Relaxed structures from a DFT study of these cases, among others:
- the reaction HCl(g) → HCl(surface, split or whole) on initially bare rutile SnO2(110), after adsorbing 0.8 HCl per nm²
- the reaction HCl(g) → HCl(surface, split or whole) on initially bare rutile SnO2(110), after adsorbing 1.6 HCl per nm²
- the removal of one surface atom as H2O(g) on initially bare rutile SnO2(110), after adsorbing 1.6 HCl per nm²
- the reaction HCl(g) → HCl(surface, split or whole) on initially bare rutile SnO2(110), after adsorbing 2.3 HCl per nm²
- the removal of one surface atom as H2O(g) on initially bare rutile SnO2(110), after adsorbing 2.3 HCl per nm²
- the reaction HCl(g) → HCl(surface, split or whole) on initially bare rutile SnO2(110), after adsorbing 3.1 HCl per nm²
- the removal of one surface atom as SnCl4(g) on initially bare rutile SnO2(110), after adsorbing 3.1 HCl per nm²
- the removal of one surface atom as H2O(g) on initially bare rutile SnO2(110), after adsorbing 3.1 HCl per nm²

They can include metastable forms and reference structures, such as a clean host or a free molecule. Learned potentials proposed many of the starting structures, and made any amorphous part.

The starting surface (96 O and 48 Sn atoms), relaxed in r2SCAN+rVV10 with the first 72 atoms held:
144
Lattice="11.7086 0 0 4.0184 10.9974 0 0 0 32" pbc="T T F"
O 7.163 0.916 2
O 9.784 2.749 2
O 12.405 4.582 2
O 3.318 6.415 2
O 5.939 8.248 2
O 8.56 10.081 2
Sn 5.852 0 3.164
Sn 8.473 1.833 3.164
Sn 11.095 3.666 3.164
Sn 13.716 5.498 3.164
Sn 4.628 7.331 3.164
Sn 7.25 9.164 3.164
O 9.682 0.104 3.285
O 4.644 1.728 3.286
O 12.303 1.937 3.285
O 7.265 3.561 3.286
O 3.216 3.77 3.285
O 9.886 5.394 3.286
O 5.837 5.603 3.285
O 12.507 7.226 3.286
O 8.458 7.436 3.285
O 3.42 9.059 3.286
O 11.079 9.269 3.285
O 6.041 10.892 3.286
Sn 11.706 0 3.57
Sn 2.619 1.833 3.57
Sn 5.24 3.666 3.57
Sn 7.861 5.498 3.57
Sn 10.482 7.331 3.57
Sn 13.104 9.164 3.57
O 7.163 0.916 4.616
O 9.784 2.749 4.616
O 12.405 4.582 4.616
O 3.318 6.415 4.616
O 5.939 8.248 4.616
O 8.56 10.08 4.616
O 11.706 0 5.556
O 2.619 1.833 5.556
O 5.24 3.666 5.556
O 7.861 5.499 5.556
O 10.482 7.332 5.556
O 13.103 9.165 5.556
Sn 7.163 0.916 6.634
Sn 9.784 2.749 6.634
Sn 12.405 4.582 6.634
Sn 3.317 6.415 6.634
Sn 5.939 8.248 6.634
Sn 8.56 10.081 6.634
O 9.226 0.756 6.745
O 5.099 1.077 6.744
O 11.847 2.589 6.745
O 7.72 2.91 6.744
O 2.76 4.421 6.745
O 10.341 4.743 6.744
O 5.381 6.254 6.745
O 12.962 6.576 6.744
O 8.002 8.087 6.745
O 3.875 8.409 6.744
O 10.623 9.92 6.745
O 6.496 10.242 6.744
Sn 1.308 0.916 6.898
Sn 3.929 2.749 6.898
Sn 6.551 4.582 6.898
Sn 9.172 6.415 6.898
Sn 11.793 8.248 6.898
Sn 14.414 10.081 6.898
O 11.706 0 8.166
O 2.619 1.833 8.166
O 5.24 3.666 8.166
O 7.861 5.498 8.166
O 10.482 7.331 8.166
O 13.104 9.164 8.166
O 7.162 0.916 8.719
O 9.784 2.75 8.719
O 12.405 4.582 8.719
O 3.317 6.415 8.719
O 5.939 8.248 8.719
O 8.56 10.081 8.719
Sn 5.852 0 9.987
Sn 8.473 1.833 9.987
Sn 11.094 3.666 9.987
Sn 13.715 5.499 9.987
Sn 4.628 7.332 9.987
Sn 7.249 9.165 9.987
O 9.642 0.161 10.14
O 4.683 1.672 10.14
O 12.264 1.994 10.14
O 7.304 3.505 10.14
O 3.176 3.827 10.14
O 9.925 5.338 10.14
O 5.797 5.66 10.14
O 12.546 7.171 10.14
O 8.419 7.493 10.14
O 3.459 9.004 10.141
O 11.04 9.325 10.14
O 6.08 10.836 10.14
Sn 11.706 0 10.251
Sn 2.619 1.833 10.251
Sn 5.24 3.666 10.251
Sn 7.861 5.499 10.251
Sn 10.482 7.332 10.251
Sn 13.104 9.164 10.251
O 7.163 0.917 11.329
O 9.784 2.749 11.329
O 12.405 4.582 11.329
O 3.318 6.415 11.329
O 5.939 8.248 11.329
O 8.56 10.081 11.329
O 11.706 0 12.268
O 2.619 1.833 12.268
O 5.24 3.666 12.268
O 7.861 5.499 12.268
O 10.482 7.332 12.268
O 13.103 9.165 12.268
Sn 7.163 0.917 13.314
Sn 9.784 2.749 13.314
Sn 12.405 4.583 13.314
Sn 3.318 6.415 13.314
Sn 5.939 8.248 13.314
Sn 8.56 10.081 13.314
O 9.188 0.812 13.6
O 5.138 1.022 13.6
O 11.809 2.645 13.599
O 7.76 2.854 13.6
O 2.721 4.478 13.599
O 10.381 4.687 13.599
O 5.343 6.311 13.599
O 13.002 6.52 13.599
O 7.964 8.143 13.599
O 3.914 8.353 13.6
O 10.585 9.976 13.599
O 6.535 10.186 13.6
Sn 1.309 0.917 13.72
Sn 3.93 2.75 13.72
Sn 6.551 4.583 13.72
Sn 9.173 6.416 13.72
Sn 11.794 8.249 13.72
Sn 14.415 10.081 13.72
O 11.707 0.001 14.884
O 2.619 1.833 14.884
O 5.241 3.666 14.883
O 7.862 5.499 14.884
O 10.483 7.332 14.883
O 13.104 9.165 14.884

A coverage's candidates (1 Cl, 1 H, 96 O and 48 Sn atoms), relaxed in r2SCAN+rVV10 with the first 72 atoms held:
146
Lattice="11.7086 0 0 4.0184 10.9974 0 0 0 32" pbc="T T F"
O 7.163 0.916 2
O 9.784 2.749 2
O 12.405 4.582 2
O 3.318 6.415 2
O 5.939 8.248 2
O 8.56 10.081 2
Sn 5.852 0 3.164
Sn 8.473 1.833 3.164
Sn 11.095 3.666 3.164
Sn 13.716 5.498 3.164
Sn 4.628 7.331 3.164
Sn 7.25 9.164 3.164
O 9.682 0.104 3.285
O 4.644 1.728 3.286
O 12.303 1.937 3.285
O 7.265 3.561 3.286
O 3.216 3.77 3.285
O 9.886 5.394 3.286
O 5.837 5.603 3.285
O 12.507 7.226 3.286
O 8.458 7.436 3.285
O 3.42 9.059 3.286
O 11.079 9.269 3.285
O 6.041 10.892 3.286
Sn 11.706 0 3.57
Sn 2.619 1.833 3.57
Sn 5.24 3.666 3.57
Sn 7.861 5.498 3.57
Sn 10.482 7.331 3.57
Sn 13.104 9.164 3.57
O 7.163 0.916 4.616
O 9.784 2.749 4.616
O 12.405 4.582 4.616
O 3.318 6.415 4.616
O 5.939 8.248 4.616
O 8.56 10.08 4.616
O 11.706 0 5.556
O 2.619 1.833 5.556
O 5.24 3.666 5.556
O 7.861 5.499 5.556
O 10.482 7.332 5.556
O 13.103 9.165 5.556
Sn 7.163 0.916 6.634
Sn 9.784 2.749 6.634
Sn 12.405 4.582 6.634
Sn 3.317 6.415 6.634
Sn 5.939 8.248 6.634
Sn 8.56 10.081 6.634
O 9.226 0.756 6.745
O 5.099 1.077 6.744
O 11.847 2.589 6.745
O 7.72 2.91 6.744
O 2.76 4.421 6.745
O 10.341 4.743 6.744
O 5.381 6.254 6.745
O 12.962 6.576 6.744
O 8.002 8.087 6.745
O 3.875 8.409 6.744
O 10.623 9.92 6.745
O 6.496 10.242 6.744
Sn 1.308 0.916 6.898
Sn 3.929 2.749 6.898
Sn 6.551 4.582 6.898
Sn 9.172 6.415 6.898
Sn 11.793 8.248 6.898
Sn 14.414 10.081 6.898
O 11.706 0 8.166
O 2.619 1.833 8.166
O 5.24 3.666 8.166
O 7.861 5.498 8.166
O 10.482 7.331 8.166
O 13.104 9.164 8.166
O 7.195 0.921 8.725
O 9.792 2.738 8.747
O 12.389 4.554 8.725
O 3.316 6.422 8.715
O 5.935 8.254 8.72
O 8.554 10.085 8.715
Sn 5.86 0.004 9.966
Sn 13.709 5.493 9.966
Sn 4.628 7.328 9.987
Sn 7.253 9.163 9.987
O 4.688 1.674 10.113
Sn 8.491 1.844 10.053
O 7.301 3.51 10.148
Sn 11.078 3.653 10.052
O 3.18 3.828 10.128
O 9.921 5.342 10.148
O 5.795 5.66 10.135
O 12.542 7.166 10.113
O 8.418 7.495 10.135
O 11.037 9.322 10.129
O 9.655 0.149 10.184
Sn 2.631 1.835 10.225
O 12.27 1.978 10.184
O 3.462 9.005 10.151
Sn 13.097 9.154 10.225
O 6.077 10.834 10.151
Sn 4.02 10.992 10.247
Sn 5.243 3.665 10.251
Sn 7.862 5.498 10.252
Sn 10.482 7.328 10.251
O 7.135 0.903 11.316
O 12.427 4.604 11.317
O 3.312 6.422 11.326
O 5.937 8.25 11.329
O 8.555 10.089 11.326
O 9.779 2.756 11.421
O 2.697 1.814 12.234
O 13.094 9.084 12.234
O 5.226 3.677 12.268
O 7.836 5.534 12.266
O 10.477 7.349 12.268
O 4.058 10.937 12.307
Sn 7.16 0.904 13.298
Sn 12.417 4.581 13.299
Sn 3.316 6.421 13.311
Sn 5.95 8.231 13.309
Sn 8.555 10.084 13.311
O 9.18 0.743 13.431
O 11.876 2.627 13.431
Sn 9.785 2.748 13.517
O 7.716 2.828 13.522
O 10.42 4.719 13.522
Sn 1.365 0.962 13.595
O 5.131 1.013 13.619
O 2.732 4.477 13.591
O 5.332 6.312 13.611
O 13.011 6.524 13.619
O 7.965 8.153 13.611
O 3.922 8.381 13.619
O 10.581 9.966 13.59
Sn 14.352 10.044 13.595
O 6.506 10.188 13.619
Sn 3.95 2.761 13.732
Sn 6.562 4.564 13.712
Sn 9.185 6.399 13.712
Sn 11.775 8.232 13.732
O 11.685 0.03 14.885
O 2.605 1.826 14.859
O 5.241 3.684 14.896
O 7.871 5.484 14.87
O 10.465 7.337 14.896
O 13.115 9.176 14.859
H 11.263 0.633 15.527
Cl 9.937 2.538 15.896

A coverage's candidates (2 Cl, 2 H, 96 O and 48 Sn atoms), relaxed in r2SCAN+rVV10 with the first 72 atoms held:
148
Lattice="11.7086 0 0 4.0184 10.9974 0 0 0 32" pbc="T T F"
O 7.163 0.916 2
O 9.784 2.749 2
O 12.405 4.582 2
O 3.318 6.415 2
O 5.939 8.248 2
O 8.56 10.081 2
Sn 5.852 0 3.164
Sn 8.473 1.833 3.164
Sn 11.095 3.666 3.164
Sn 13.716 5.498 3.164
Sn 4.628 7.331 3.164
Sn 7.25 9.164 3.164
O 9.682 0.104 3.285
O 4.644 1.728 3.286
O 12.303 1.937 3.285
O 7.265 3.561 3.286
O 3.216 3.77 3.285
O 9.886 5.394 3.286
O 5.837 5.603 3.285
O 12.507 7.226 3.286
O 8.458 7.436 3.285
O 3.42 9.059 3.286
O 11.079 9.269 3.285
O 6.041 10.892 3.286
Sn 11.706 0 3.57
Sn 2.619 1.833 3.57
Sn 5.24 3.666 3.57
Sn 7.861 5.498 3.57
Sn 10.482 7.331 3.57
Sn 13.104 9.164 3.57
O 7.163 0.916 4.616
O 9.784 2.749 4.616
O 12.405 4.582 4.616
O 3.318 6.415 4.616
O 5.939 8.248 4.616
O 8.56 10.08 4.616
O 11.706 0 5.556
O 2.619 1.833 5.556
O 5.24 3.666 5.556
O 7.861 5.499 5.556
O 10.482 7.332 5.556
O 13.103 9.165 5.556
Sn 7.163 0.916 6.634
Sn 9.784 2.749 6.634
Sn 12.405 4.582 6.634
Sn 3.317 6.415 6.634
Sn 5.939 8.248 6.634
Sn 8.56 10.081 6.634
O 9.226 0.756 6.745
O 5.099 1.077 6.744
O 11.847 2.589 6.745
O 7.72 2.91 6.744
O 2.76 4.421 6.745
O 10.341 4.743 6.744
O 5.381 6.254 6.745
O 12.962 6.576 6.744
O 8.002 8.087 6.745
O 3.875 8.409 6.744
O 10.623 9.92 6.745
O 6.496 10.242 6.744
Sn 1.308 0.916 6.898
Sn 3.929 2.749 6.898
Sn 6.551 4.582 6.898
Sn 9.172 6.415 6.898
Sn 11.793 8.248 6.898
Sn 14.414 10.081 6.898
O 11.706 0 8.166
O 2.619 1.833 8.166
O 5.24 3.666 8.166
O 7.861 5.498 8.166
O 10.482 7.331 8.166
O 13.104 9.164 8.166
O 7.158 0.922 8.749
O 9.752 2.738 8.721
O 12.427 4.608 8.721
O 3.313 6.421 8.749
O 5.907 8.237 8.721
O 8.581 10.107 8.721
Sn 11.093 3.668 9.944
Sn 7.248 9.166 9.944
Sn 5.865 0.015 10.052
Sn 8.455 1.826 10.052
O 12.262 1.995 10.086
O 9.924 5.34 10.113
Sn 2.02 5.513 10.052
Sn 4.61 7.324 10.052
O 8.417 7.494 10.086
O 6.079 10.838 10.113
Sn 11.711 0.01 10.225
O 9.643 0.154 10.162
O 4.678 1.686 10.18
Sn 2.608 1.832 10.225
O 7.292 3.515 10.181
O 3.182 3.824 10.161
Sn 7.866 5.509 10.225
O 5.798 5.653 10.162
O 12.541 7.185 10.18
Sn 10.471 7.331 10.225
O 3.447 9.013 10.181
O 11.046 9.323 10.161
Sn 5.235 3.672 10.25
Sn 13.099 9.171 10.25
O 9.819 2.756 11.31
O 12.387 4.551 11.31
O 5.974 8.255 11.31
O 8.542 10.05 11.31
O 7.168 0.909 11.422
O 3.323 6.407 11.422
O 0.029 0.065 12.235
O 2.547 1.826 12.235
O 7.892 5.564 12.235
O 10.411 7.325 12.235
O 5.217 3.698 12.309
O 13.081 9.197 12.309
Sn 9.79 2.752 13.292
Sn 12.4 4.577 13.292
Sn 5.945 8.251 13.292
Sn 8.555 10.075 13.292
O 5.071 1.028 13.439
O 7.776 2.92 13.438
O 12.934 6.527 13.439
O 3.93 8.418 13.438
O 9.23 0.811 13.53
Sn 7.151 0.932 13.511
O 2.707 4.438 13.531
O 5.385 6.31 13.53
Sn 3.306 6.431 13.511
O 10.57 9.936 13.531
O 11.808 2.644 13.632
Sn 3.864 2.712 13.587
Sn 6.609 4.631 13.587
O 10.376 4.693 13.584
O 7.963 8.143 13.632
Sn 11.727 8.21 13.587
Sn 14.472 10.13 13.587
O 6.531 10.192 13.584
Sn 1.308 0.917 13.745
Sn 9.172 6.415 13.745
O 2.654 1.83 14.872
O 5.245 3.659 14.865
O 7.851 5.465 14.872
O 10.518 7.329 14.872
O 13.108 9.158 14.865
O 4.006 10.964 14.872
H 5.622 3.12 15.581
H 13.485 8.62 15.581
Cl 7.037 1.1 15.895
Cl 3.192 6.599 15.895

A coverage's candidates (3 Cl, 3 H, 96 O and 48 Sn atoms), relaxed in r2SCAN+rVV10 with the first 72 atoms held:
150
Lattice="11.7086 0 0 4.0184 10.9974 0 0 0 32" pbc="T T F"
O 7.163 0.916 2
O 9.784 2.749 2
O 12.405 4.582 2
O 3.318 6.415 2
O 5.939 8.248 2
O 8.56 10.081 2
Sn 5.852 0 3.164
Sn 8.473 1.833 3.164
Sn 11.095 3.666 3.164
Sn 13.716 5.498 3.164
Sn 4.628 7.331 3.164
Sn 7.25 9.164 3.164
O 9.682 0.104 3.285
O 4.644 1.728 3.286
O 12.303 1.937 3.285
O 7.265 3.561 3.286
O 3.216 3.77 3.285
O 9.886 5.394 3.286
O 5.837 5.603 3.285
O 12.507 7.226 3.286
O 8.458 7.436 3.285
O 3.42 9.059 3.286
O 11.079 9.269 3.285
O 6.041 10.892 3.286
Sn 11.706 0 3.57
Sn 2.619 1.833 3.57
Sn 5.24 3.666 3.57
Sn 7.861 5.498 3.57
Sn 10.482 7.331 3.57
Sn 13.104 9.164 3.57
O 7.163 0.916 4.616
O 9.784 2.749 4.616
O 12.405 4.582 4.616
O 3.318 6.415 4.616
O 5.939 8.248 4.616
O 8.56 10.08 4.616
O 11.706 0 5.556
O 2.619 1.833 5.556
O 5.24 3.666 5.556
O 7.861 5.499 5.556
O 10.482 7.332 5.556
O 13.103 9.165 5.556
Sn 7.163 0.916 6.634
Sn 9.784 2.749 6.634
Sn 12.405 4.582 6.634
Sn 3.317 6.415 6.634
Sn 5.939 8.248 6.634
Sn 8.56 10.081 6.634
O 9.226 0.756 6.745
O 5.099 1.077 6.744
O 11.847 2.589 6.745
O 7.72 2.91 6.744
O 2.76 4.421 6.745
O 10.341 4.743 6.744
O 5.381 6.254 6.745
O 12.962 6.576 6.744
O 8.002 8.087 6.745
O 3.875 8.409 6.744
O 10.623 9.92 6.745
O 6.496 10.242 6.744
Sn 1.308 0.916 6.898
Sn 3.929 2.749 6.898
Sn 6.551 4.582 6.898
Sn 9.172 6.415 6.898
Sn 11.793 8.248 6.898
Sn 14.414 10.081 6.898
O 11.706 0 8.166
O 2.619 1.833 8.166
O 5.24 3.666 8.166
O 7.861 5.498 8.166
O 10.482 7.331 8.166
O 13.104 9.164 8.166
O 7.175 0.899 8.734
O 9.785 2.747 8.738
O 12.417 4.565 8.734
O 3.319 6.413 8.738
O 5.951 8.23 8.734
O 8.561 10.079 8.738
Sn 8.489 1.837 10.032
Sn 11.085 3.652 10.032
Sn 2.023 5.502 10.032
Sn 4.619 7.318 10.032
Sn 7.265 9.168 10.032
Sn 9.861 10.984 10.032
O 4.686 1.678 10.132
O 7.297 3.503 10.132
O 9.929 5.343 10.132
O 12.54 7.169 10.132
O 3.463 9.009 10.132
O 6.073 10.835 10.132
O 9.659 0.153 10.168
Sn 2.625 1.824 10.204
O 12.265 1.976 10.168
Sn 5.247 3.656 10.244
O 3.193 3.819 10.168
Sn 7.867 5.49 10.204
O 5.799 5.641 10.168
Sn 10.489 7.322 10.244
O 8.435 7.485 10.168
Sn 13.11 9.156 10.204
O 11.041 9.307 10.168
Sn 4.023 10.988 10.244
O 7.156 0.926 11.309
O 12.398 4.592 11.309
O 5.931 8.258 11.309
O 9.77 2.769 11.419
O 3.304 6.435 11.419
O 8.546 10.101 11.419
O 2.663 1.77 12.203
O 7.906 5.435 12.203
O 13.148 9.101 12.203
O 5.264 3.631 12.3
O 10.507 7.297 12.3
O 4.041 10.963 12.3
Sn 7.186 0.883 13.281
Sn 12.429 4.549 13.281
Sn 5.963 8.214 13.281
O 9.2 0.742 13.443
O 11.87 2.609 13.447
O 2.733 4.408 13.443
O 5.403 6.275 13.446
O 7.976 8.074 13.443
O 10.646 9.941 13.446
Sn 9.786 2.747 13.516
Sn 3.319 6.412 13.516
Sn 8.562 10.078 13.516
Sn 1.36 0.922 13.601
O 5.185 1.067 13.569
Sn 3.907 2.703 13.601
O 7.7 2.826 13.567
Sn 6.602 4.588 13.601
O 10.427 4.733 13.569
Sn 9.149 6.369 13.601
O 12.942 6.492 13.567
Sn 11.845 8.254 13.601
O 3.961 8.399 13.569
Sn 14.392 10.035 13.601
O 6.476 10.158 13.567
O 2.636 1.809 14.825
O 7.878 5.475 14.825
O 13.121 9.141 14.825
O 11.683 0.034 14.907
O 5.217 3.7 14.907
O 10.459 7.366 14.907
H 11.245 0.661 15.518
H 4.779 4.326 15.518
H 10.021 7.992 15.518
Cl 9.924 2.539 15.901
Cl 3.458 6.205 15.901
Cl 8.7 9.871 15.901

A coverage's candidates (4 Cl, 4 H, 96 O and 48 Sn atoms), relaxed in r2SCAN+rVV10 with the first 72 atoms held:
152
Lattice="11.7086 0 0 4.0184 10.9974 0 0 0 32" pbc="T T F"
O 7.163 0.916 2
O 9.784 2.749 2
O 12.405 4.582 2
O 3.318 6.415 2
O 5.939 8.248 2
O 8.56 10.081 2
Sn 5.852 0 3.164
Sn 8.473 1.833 3.164
Sn 11.095 3.666 3.164
Sn 13.716 5.498 3.164
Sn 4.628 7.331 3.164
Sn 7.25 9.164 3.164
O 9.682 0.104 3.285
O 4.644 1.728 3.286
O 12.303 1.937 3.285
O 7.265 3.561 3.286
O 3.216 3.77 3.285
O 9.886 5.394 3.286
O 5.837 5.603 3.285
O 12.507 7.226 3.286
O 8.458 7.436 3.285
O 3.42 9.059 3.286
O 11.079 9.269 3.285
O 6.041 10.892 3.286
Sn 11.706 0 3.57
Sn 2.619 1.833 3.57
Sn 5.24 3.666 3.57
Sn 7.861 5.498 3.57
Sn 10.482 7.331 3.57
Sn 13.104 9.164 3.57
O 7.163 0.916 4.616
O 9.784 2.749 4.616
O 12.405 4.582 4.616
O 3.318 6.415 4.616
O 5.939 8.248 4.616
O 8.56 10.08 4.616
O 11.706 0 5.556
O 2.619 1.833 5.556
O 5.24 3.666 5.556
O 7.861 5.499 5.556
O 10.482 7.332 5.556
O 13.103 9.165 5.556
Sn 7.163 0.916 6.634
Sn 9.784 2.749 6.634
Sn 12.405 4.582 6.634
Sn 3.317 6.415 6.634
Sn 5.939 8.248 6.634
Sn 8.56 10.081 6.634
O 9.226 0.756 6.745
O 5.099 1.077 6.744
O 11.847 2.589 6.745
O 7.72 2.91 6.744
O 2.76 4.421 6.745
O 10.341 4.743 6.744
O 5.381 6.254 6.745
O 12.962 6.576 6.744
O 8.002 8.087 6.745
O 3.875 8.409 6.744
O 10.623 9.92 6.745
O 6.496 10.242 6.744
Sn 1.308 0.916 6.898
Sn 3.929 2.749 6.898
Sn 6.551 4.582 6.898
Sn 9.172 6.415 6.898
Sn 11.793 8.248 6.898
Sn 14.414 10.081 6.898
O 11.706 0 8.166
O 2.619 1.833 8.166
O 5.24 3.666 8.166
O 7.861 5.498 8.166
O 10.482 7.331 8.166
O 13.104 9.164 8.166
O 7.162 0.917 8.722
O 3.317 6.416 8.722
O 9.81 2.767 8.753
O 12.378 4.565 8.753
O 5.965 8.266 8.753
O 8.533 10.064 8.753
Sn 8.488 1.848 10.012
Sn 13.7 5.484 10.012
Sn 4.643 7.347 10.012
Sn 9.855 10.983 10.012
O 9.649 0.159 10.132
O 4.676 1.674 10.132
O 7.303 3.518 10.128
Sn 11.094 3.666 10.117
O 3.177 3.813 10.127
O 5.804 5.658 10.132
O 12.539 7.173 10.132
O 3.458 9.017 10.128
Sn 7.249 9.165 10.117
O 11.04 9.312 10.127
Sn 2.628 1.835 10.225
O 12.276 1.98 10.2
Sn 5.24 3.666 10.198
O 9.912 5.352 10.2
Sn 7.852 5.497 10.225
Sn 10.491 7.333 10.225
O 8.431 7.478 10.2
Sn 13.103 9.165 10.198
O 6.067 10.851 10.2
Sn 15.716 10.996 10.225
O 7.162 0.917 11.289
O 3.317 6.415 11.289
O 9.765 2.741 11.416
O 12.424 4.592 11.416
O 5.92 8.239 11.416
O 8.579 10.09 11.416
O 5.239 3.666 12.194
O 13.103 9.165 12.194
O 2.67 1.854 12.273
O 7.81 5.479 12.273
O 10.533 7.352 12.273
O 15.673 10.978 12.273
Sn 7.162 0.917 13.266
Sn 3.317 6.416 13.266
O 7.686 2.866 13.427
O 2.794 4.467 13.428
O 3.841 8.364 13.427
O 10.657 9.965 13.428
O 9.18 0.766 13.515
Sn 1.308 0.917 13.488
O 5.144 1.068 13.515
O 11.824 2.574 13.461
Sn 9.764 2.76 13.499
Sn 12.424 4.572 13.5
O 10.364 4.759 13.461
O 5.335 6.265 13.515
Sn 9.172 6.416 13.488
O 13.008 6.567 13.515
O 7.979 8.072 13.461
Sn 5.918 8.259 13.499
Sn 8.579 10.071 13.499
O 6.519 10.258 13.461
Sn 3.991 2.785 13.604
Sn 6.488 4.547 13.604
Sn 11.855 8.284 13.604
Sn 14.352 10.046 13.604
O 2.583 1.85 14.871
O 5.24 3.667 14.854
O 7.897 5.483 14.87
O 10.446 7.349 14.871
O 13.103 9.165 14.854
O 4.052 10.981 14.871
H 2.149 2.472 15.489
H 8.331 4.86 15.488
H 10.011 7.972 15.488
H 4.486 10.358 15.488
Cl 9.524 2.87 15.882
Cl 12.661 4.46 15.882
Cl 5.679 8.369 15.882
Cl 8.816 9.959 15.882

A coverage's candidates (6 Cl, 6 H, 96 O and 48 Sn atoms), relaxed in r2SCAN+rVV10 with the first 72 atoms held:
156
Lattice="11.7086 0 0 4.0184 10.9974 0 0 0 32" pbc="T T F"
O 7.163 0.916 2
O 9.784 2.749 2
O 12.405 4.582 2
O 3.318 6.415 2
O 5.939 8.248 2
O 8.56 10.081 2
Sn 5.852 0 3.164
Sn 8.473 1.833 3.164
Sn 11.095 3.666 3.164
Sn 13.716 5.498 3.164
Sn 4.628 7.331 3.164
Sn 7.25 9.164 3.164
O 9.682 0.104 3.285
O 4.644 1.728 3.286
O 12.303 1.937 3.285
O 7.265 3.561 3.286
O 3.216 3.77 3.285
O 9.886 5.394 3.286
O 5.837 5.603 3.285
O 12.507 7.226 3.286
O 8.458 7.436 3.285
O 3.42 9.059 3.286
O 11.079 9.269 3.285
O 6.041 10.892 3.286
Sn 11.706 0 3.57
Sn 2.619 1.833 3.57
Sn 5.24 3.666 3.57
Sn 7.861 5.498 3.57
Sn 10.482 7.331 3.57
Sn 13.104 9.164 3.57
O 7.163 0.916 4.616
O 9.784 2.749 4.616
O 12.405 4.582 4.616
O 3.318 6.415 4.616
O 5.939 8.248 4.616
O 8.56 10.08 4.616
O 11.706 0 5.556
O 2.619 1.833 5.556
O 5.24 3.666 5.556
O 7.861 5.499 5.556
O 10.482 7.332 5.556
O 13.103 9.165 5.556
Sn 7.163 0.916 6.634
Sn 9.784 2.749 6.634
Sn 12.405 4.582 6.634
Sn 3.317 6.415 6.634
Sn 5.939 8.248 6.634
Sn 8.56 10.081 6.634
O 9.226 0.756 6.745
O 5.099 1.077 6.744
O 11.847 2.589 6.745
O 7.72 2.91 6.744
O 2.76 4.421 6.745
O 10.341 4.743 6.744
O 5.381 6.254 6.745
O 12.962 6.576 6.744
O 8.002 8.087 6.745
O 3.875 8.409 6.744
O 10.623 9.92 6.745
O 6.496 10.242 6.744
Sn 1.308 0.916 6.898
Sn 3.929 2.749 6.898
Sn 6.551 4.582 6.898
Sn 9.172 6.415 6.898
Sn 11.793 8.248 6.898
Sn 14.414 10.081 6.898
O 11.706 0 8.166
O 2.619 1.833 8.166
O 5.24 3.666 8.166
O 7.861 5.498 8.166
O 10.482 7.331 8.166
O 13.104 9.164 8.166
O 7.159 0.922 8.758
O 9.779 2.756 8.759
O 12.401 4.587 8.758
O 3.314 6.421 8.758
O 5.934 8.255 8.759
O 8.556 10.086 8.758
Sn 5.848 0.006 10.077
O 9.65 0.149 10.145
Sn 8.473 1.834 10.079
O 12.272 1.982 10.145
Sn 11.094 3.667 10.079
Sn 13.711 5.505 10.077
O 5.805 5.648 10.145
Sn 4.627 7.333 10.079
O 8.427 7.481 10.145
Sn 7.249 9.165 10.079
Sn 11.704 0.003 10.197
O 4.67 1.691 10.158
Sn 2.616 1.839 10.199
O 7.293 3.52 10.17
Sn 5.236 3.671 10.199
O 3.181 3.819 10.153
O 9.915 5.353 10.17
Sn 7.859 5.502 10.197
O 12.533 7.189 10.158
Sn 10.479 7.338 10.199
O 3.448 9.018 10.17
Sn 13.099 9.17 10.199
O 11.045 9.318 10.153
O 6.07 10.852 10.17
O 7.164 0.912 11.406
O 9.797 2.73 11.406
O 12.409 4.58 11.406
O 3.319 6.411 11.406
O 5.952 8.229 11.406
O 8.563 10.078 11.406
O 11.686 0.029 12.224
O 2.602 1.863 12.228
O 5.218 3.692 12.228
O 7.841 5.528 12.224
O 10.466 7.362 12.228
O 13.081 9.19 12.228
O 9.196 0.733 13.434
O 5.083 1.1 13.351
O 11.88 2.609 13.434
O 7.742 2.945 13.415
O 10.301 4.735 13.415
O 5.351 6.231 13.434
O 12.947 6.598 13.351
O 8.034 8.108 13.434
O 3.897 8.444 13.415
O 6.455 10.233 13.415
Sn 1.304 0.922 13.492
Sn 7.145 0.942 13.479
Sn 9.796 2.732 13.48
Sn 3.919 2.765 13.503
O 2.754 4.431 13.527
Sn 6.547 4.588 13.492
Sn 12.387 4.607 13.479
Sn 3.3 6.44 13.479
Sn 9.168 6.42 13.492
Sn 5.951 8.23 13.48
Sn 11.782 8.264 13.503
O 10.617 9.929 13.527
Sn 8.542 10.106 13.479
Sn 14.411 10.086 13.493
O 11.684 0.032 14.855
O 2.637 1.797 14.858
O 5.267 3.636 14.858
O 7.839 5.531 14.855
O 10.501 7.296 14.858
O 13.131 9.135 14.858
H 11.219 0.696 15.417
H 3.099 1.124 15.413
H 5.741 2.972 15.413
H 7.374 6.195 15.417
H 10.962 6.623 15.413
H 13.604 8.471 15.413
Cl 6.98 1.214 15.854
Cl 9.981 2.466 15.856
Cl 12.188 4.855 15.854
Cl 3.135 6.712 15.854
Cl 6.136 7.965 15.856
Cl 8.343 10.354 15.854
